Relaxed structures: CdAl4Sb4S

Films of CdAl4Sb4S with (11-20) faces were cut to different thicknesses. Each has the bulk's composition, and bare surfaces. Indices refer to the conventional cell of the ordered crystal (R3m). The in-plane lattice was held at the bulk's, and all atoms relaxed.

The (11-20) surface of CdAl4Sb4S (R3m), 4.3 Å film, relaxed in HSE06 (VASP):
20
Lattice="17.7535 -0.0007 0 -1.0637 7.438 0 0 0 15.1715" pbc="T T F"
Sb 9.433 2.869 6.184
Sb 2.2 4.227 6.161
Sb 12.554 5.857 6.175
Sb 5.278 7.256 6.174
S 16.443 1.242 6.645
Cd -0.223 3.502 7.235
Al 14.432 0.645 7.342
Al 7.156 2.075 7.307
Al 10.26 5.126 7.307
Al 2.984 6.496 7.29
Al 13.9 4.365 7.828
Al 10.791 1.407 7.859
Al 3.516 2.777 7.881
Al 6.625 5.794 7.86
Cd -0.754 7.221 7.941
S 15.91 4.961 8.53
Sb 2.734 0.508 9.011
Sb 13.084 2.138 8.993
Sb 5.81 3.537 8.994
Sb 8.901 6.587 8.983

The (11-20) surface of CdAl4Sb4S (R3m), 4.3 Å film, relaxed in PBEsol (VASP):
20
Lattice="17.6766 -0.0042 0 -1.0605 7.4251 0 0 0 15.1715" pbc="T T F"
Sb 2.179 4.199 6.142
Sb 9.373 2.892 6.16
Sb 12.488 5.872 6.159
Sb 5.243 7.234 6.15
S 16.395 1.243 6.65
Al 7.13 2.049 7.33
Cd -0.211 3.487 7.256
Al 10.213 5.128 7.336
Al 2.974 6.451 7.311
Al 14.377 0.654 7.365
Al 10.743 1.416 7.83
Al 13.846 4.367 7.805
Al 6.599 5.762 7.837
Al 3.505 2.738 7.861
Cd -0.74 7.199 7.92
S 15.863 4.956 8.524
Sb 2.711 0.487 9.031
Sb 13.017 2.159 9.01
Sb 5.776 3.521 9.018
Sb 8.843 6.605 9.005

The (11-20) surface of CdAl4Sb4S (R3m), 4.3 Å film, relaxed in r2SCAN (VASP):
20
Lattice="17.7649 0.0035 0 -1.0626 7.4466 0 0 0 15.1715" pbc="T T F"
Sb 9.438 2.877 6.18
Sb 2.194 4.229 6.159
Sb 12.565 5.873 6.175
Sb 5.28 7.261 6.172
S 16.458 1.251 6.644
Al 14.449 0.653 7.343
Al 7.159 2.079 7.301
Cd -0.211 3.499 7.255
Al 10.267 5.138 7.305
Al 2.982 6.503 7.286
Al 13.918 4.376 7.826
Al 10.798 1.414 7.861
Al 3.514 2.779 7.884
Al 6.628 5.802 7.866
Cd -0.744 7.222 7.923
S 15.925 4.973 8.53
Sb 2.726 0.506 9.012
Sb 13.094 2.149 8.992
Sb 5.812 3.538 8.997
Sb 8.907 6.6 8.987

The (11-20) surface of CdAl4Sb4S (R3m), 6.5 Å film, relaxed in HSE06 (VASP):
30
Lattice="17.7535 -0.0007 0 -1.0637 7.438 0 0 0 17.3361" pbc="T T F"
Sb 9.652 2.611 6.215
Sb 2.317 4.074 6.218
Sb 12.835 5.569 6.233
Sb 5.445 7.053 6.23
S 16.528 1.199 6.579
Al 7.163 2.071 6.941
Cd -0.303 3.604 6.936
Al 10.327 5.056 6.947
Al 14.455 0.587 6.974
Al 2.945 6.522 6.953
Cd 17.647 0.053 8.667
Sb 2.633 0.583 8.667
Al 10.442 1.769 8.668
Sb 13.11 2.111 8.667
Al 3.11 3.252 8.667
Sb 5.795 3.545 8.668
Al 13.712 4.745 8.667
S 16 4.944 8.666
Al 6.261 6.202 8.668
Sb 8.943 6.541 8.668
Al 14.456 0.587 10.36
Al 7.163 2.071 10.395
Cd -0.304 3.605 10.398
Al 10.328 5.056 10.388
Al 2.944 6.522 10.381
S 16.528 1.199 10.754
Sb 9.652 2.611 11.121
Sb 2.316 4.075 11.117
Sb 12.837 5.569 11.1
Sb 5.444 7.053 11.105

The (11-20) surface of CdAl4Sb4S (R3m), 6.5 Å film, relaxed in PBEsol (VASP):
30
Lattice="17.6766 -0.0042 0 -1.0605 7.4251 0 0 0 17.3361" pbc="T T F"
Sb 9.619 2.597 6.196
Sb 2.296 4.055 6.205
Sb 12.798 5.546 6.219
Sb 5.415 7.027 6.213
S 16.482 1.193 6.584
Al 14.401 0.575 7.003
Al 7.137 2.052 6.961
Cd -0.284 3.575 6.999
Al 10.292 5.04 6.97
Al 2.918 6.501 6.977
Cd 17.547 0.059 8.667
Sb 2.59 0.597 8.666
Al 10.373 1.796 8.669
Sb 13.047 2.13 8.668
Al 3.075 3.27 8.667
Sb 5.758 3.549 8.667
Al 13.654 4.765 8.667
S 15.948 4.95 8.667
Al 6.205 6.215 8.667
Sb 8.89 6.548 8.668
Al 14.402 0.575 10.332
Cd -0.284 3.573 10.334
Al 7.136 2.052 10.375
Al 10.291 5.04 10.367
Al 2.917 6.501 10.356
S 16.483 1.192 10.749
Sb 9.618 2.597 11.141
Sb 2.295 4.054 11.128
Sb 12.797 5.546 11.116
Sb 5.413 7.027 11.121

The (11-20) surface of CdAl4Sb4S (R3m), 6.5 Å film, relaxed in r2SCAN (VASP):
30
Lattice="17.7649 0.0035 0 -1.0626 7.4466 0 0 0 17.3361" pbc="T T F"
Sb 9.66 2.616 6.206
Sb 2.313 4.07 6.212
Sb 12.846 5.584 6.225
Sb 5.448 7.06 6.222
S 16.542 1.21 6.58
Al 7.168 2.075 6.928
Al 10.333 5.07 6.932
Al 2.945 6.524 6.941
Al 14.469 0.595 6.969
Cd -0.293 3.607 6.965
Cd 17.661 0.065 8.665
Sb 2.633 0.573 8.667
Al 10.448 1.777 8.668
Sb 13.121 2.12 8.668
Al 3.113 3.247 8.667
Sb 5.8 3.545 8.667
Al 13.72 4.759 8.668
S 16.003 4.966 8.666
Al 6.265 6.208 8.668
Sb 8.951 6.552 8.668
Al 14.47 0.595 10.365
Al 7.167 2.075 10.407
Cd -0.293 3.607 10.368
Al 10.334 5.07 10.404
Al 2.944 6.524 10.393
S 16.543 1.209 10.752
Sb 9.66 2.617 11.13
Sb 2.312 4.07 11.122
Sb 12.847 5.584 11.111
Sb 5.446 7.061 11.114

The (11-20) surface of CdAl4Sb4S (R3m), 8.7 Å film, relaxed in HSE06 (VASP):
40
Lattice="17.7535 -0.0007 0 -1.0637 7.438 0 0 0 19.5006" pbc="T T F"
Sb 9.668 2.604 6.187
Sb 2.296 4.073 6.16
Sb 12.837 5.583 6.174
Sb 5.427 7.061 6.172
S 16.546 1.196 6.621
Al 7.222 2.012 7.044
Al 10.387 5.001 7.04
Al 2.989 6.458 7.045
Al 14.5 0.536 7.092
Cd -0.251 3.586 7.095
Al 10.541 1.676 8.541
Al 3.184 3.137 8.498
Al 13.761 4.658 8.51
Al 6.329 6.112 8.503
Cd 17.709 0.018 8.581
Sb 2.689 0.504 8.749
Sb 5.842 3.484 8.74
S 16.02 4.915 8.747
Sb 8.981 6.483 8.713
Sb 13.187 2.05 8.778
Sb 12.655 5.769 10.721
S 16.552 1.196 10.752
Sb 9.513 2.764 10.787
Sb 2.157 4.223 10.75
Sb 5.31 7.203 10.759
Cd 17.177 3.737 10.918
Al 14.293 0.939 10.989
Al 6.861 2.393 10.996
Al 10.009 5.395 10.958
Al 2.653 6.856 11.001
Al 13.968 4.255 12.407
Cd -0.783 7.305 12.404
Al 10.919 1.282 12.459
Al 3.521 2.739 12.454
Al 6.69 5.731 12.455
S 16.014 4.914 12.878
Sb 2.828 0.354 13.339
Sb 13.369 1.864 13.325
Sb 5.959 3.342 13.327
Sb 9.136 6.323 13.312

The (11-20) surface of CdAl4Sb4S (R3m), 8.7 Å film, relaxed in PBEsol (VASP):
40
Lattice="17.6766 -0.0042 0 -1.0605 7.4251 0 0 0 19.5006" pbc="T T F"
Sb 2.268 4.054 6.138
Sb 12.796 5.574 6.143
Sb 5.388 7.044 6.141
Sb 9.636 2.592 6.164
S 16.503 1.193 6.654
Al 14.452 0.519 7.141
Al 7.203 1.986 7.075
Al 10.363 4.977 7.069
Al 2.967 6.425 7.076
Cd -0.222 3.556 7.173
Al 10.48 1.686 8.537
Al 3.153 3.136 8.484
Al 13.703 4.667 8.492
Al 6.28 6.111 8.483
Cd 17.62 0.02 8.614
Sb 8.93 6.478 8.713
Sb 2.658 0.505 8.766
Sb 13.125 2.063 8.8
Sb 5.806 3.48 8.751
S 15.966 4.918 8.756
S 16.496 1.205 10.744
Sb 2.127 4.218 10.732
Sb 12.595 5.776 10.699
Sb 5.276 7.193 10.748
Sb 9.46 2.766 10.785
Cd 17.09 3.732 10.886
Al 14.233 0.954 11.007
Al 6.81 2.398 11.016
Al 9.95 5.399 10.963
Al 2.622 6.849 11.015
Cd -0.753 7.268 12.326
Al 10.893 1.264 12.43
Al 3.497 2.712 12.422
Al 13.921 4.232 12.359
Al 6.673 5.699 12.424
S 15.973 4.906 12.845
Sb 9.105 6.305 13.335
Sb 2.798 0.342 13.361
Sb 13.326 1.861 13.357
Sb 5.918 3.332 13.357

The (11-20) surface of CdAl4Sb4S (R3m), 8.7 Å film, relaxed in r2SCAN (VASP):
40
Lattice="17.7649 0.0035 0 -1.0626 7.4466 0 0 0 19.5006" pbc="T T F"
Sb 9.677 2.608 6.174
Sb 2.29 4.068 6.152
Sb 12.855 5.595 6.163
Sb 5.429 7.068 6.159
S 16.566 1.206 6.625
Al 7.223 2.018 7.02
Al 10.396 5.014 7.015
Al 2.984 6.462 7.022
Al 14.518 0.545 7.079
Cd -0.24 3.588 7.124
Al 10.546 1.681 8.539
Al 3.184 3.136 8.498
Al 13.77 4.671 8.512
Al 6.332 6.12 8.5
Cd 17.722 0.03 8.593
Sb 2.688 0.497 8.74
Sb 5.846 3.486 8.73
Sb 8.99 6.49 8.701
Sb 13.196 2.057 8.766
S 16.027 4.934 8.753
S 16.558 1.21 10.747
Sb 12.665 5.78 10.733
Sb 9.521 2.767 10.798
Sb 2.157 4.221 10.759
Sb 5.314 7.209 10.769
Cd 17.191 3.753 10.906
Al 14.301 0.948 10.986
Al 6.863 2.397 10.999
Al 10.014 5.405 10.96
Al 2.653 6.859 11.001
Al 13.986 4.268 12.42
Cd -0.771 7.311 12.375
Al 10.927 1.29 12.483
Al 3.515 2.739 12.477
Al 6.693 5.741 12.479
S 16.034 4.929 12.874
Sb 2.821 0.345 13.347
Sb 13.386 1.872 13.336
Sb 5.96 3.345 13.34
Sb 9.146 6.331 13.325
